Relaxed point defects in CdMg2Te3 (P3m1)

Each is one defect in a periodic cell, named by the atoms that it adds and removes. Nearby atoms may have rearranged, and its site needn't be the most stable one. Unless it was free, the lattice is the bulk crystal's, which may come from another functional.

One Cd vacancy (Cd11Mg24Te36), relaxed in r2SCAN+rVV10:
71
Lattice="0 0 11.1764 13.7292 7.9266 11.1764 -13.7292 7.9266 11.1764" pbc="T T T"
Te 0 0 2.61
Mg -4.548 2.626 3.714
Mg 0 2.554 3.664
Mg 4.548 2.626 3.714
Te -4.549 2.626 6.518
Te 0 2.623 6.486
Te 4.549 2.626 6.518
Mg -2.263 1.306 7.493
Mg 2.263 1.306 7.493
Te -9.163 5.29 10.188
Te -4.543 5.258 10.194
Te 0 5.273 10.188
Te 4.543 5.258 10.194
Te 9.163 5.29 10.188
Te -2.029 1.171 10.276
Te 2.029 1.171 10.276
Cd -2.262 3.826 11.137
Cd 2.262 3.826 11.137
Cd -6.863 3.963 11.17
Cd 6.863 3.963 11.17
Te -6.85 3.955 13.994
Te -2.275 3.956 13.974
Te 2.275 3.956 13.974
Te 6.85 3.955 13.994
Te -9.166 7.919 13.974
Te -4.576 7.927 13.983
Te 0 7.943 13.994
Te 4.576 7.927 13.983
Te 9.166 7.919 13.974
Mg -11.517 6.649 14.84
Mg 11.517 6.649 14.84
Mg -6.874 6.607 14.87
Mg -2.285 6.596 14.87
Mg 2.285 6.596 14.87
Mg 6.874 6.607 14.87
Te -11.458 6.615 17.662
Te -6.862 6.602 17.67
Te -2.286 6.61 17.67
Te 2.286 6.61 17.67
Te 6.862 6.602 17.67
Te 11.458 6.615 17.662
Te -4.581 10.568 17.67
Te 0 10.6 17.695
Te 4.581 10.568 17.67
Mg -9.167 5.293 18.565
Mg -4.571 5.276 18.573
Mg 0 5.268 18.565
Mg 4.571 5.276 18.573
Mg 9.167 5.293 18.565
Mg -6.875 9.248 18.573
Mg 6.875 9.248 18.573
Mg -2.283 9.256 18.573
Mg 2.283 9.256 18.573
Mg 0 13.24 18.67
Te -6.904 9.232 21.371
Te 6.904 9.232 21.371
Te -2.282 9.29 21.371
Te 2.282 9.29 21.371
Te 0 13.51 21.453
Cd -4.576 7.927 22.337
Cd 0 7.928 22.346
Cd 4.576 7.927 22.337
Cd -9.285 7.973 22.314
Cd 9.285 7.973 22.314
Cd -2.182 11.981 22.314
Cd 2.182 11.981 22.314
Te -2.288 11.905 25.151
Te 2.288 11.905 25.151
Mg -4.57 10.577 26.046
Mg 4.57 10.577 26.046
Mg 0 10.601 26.066
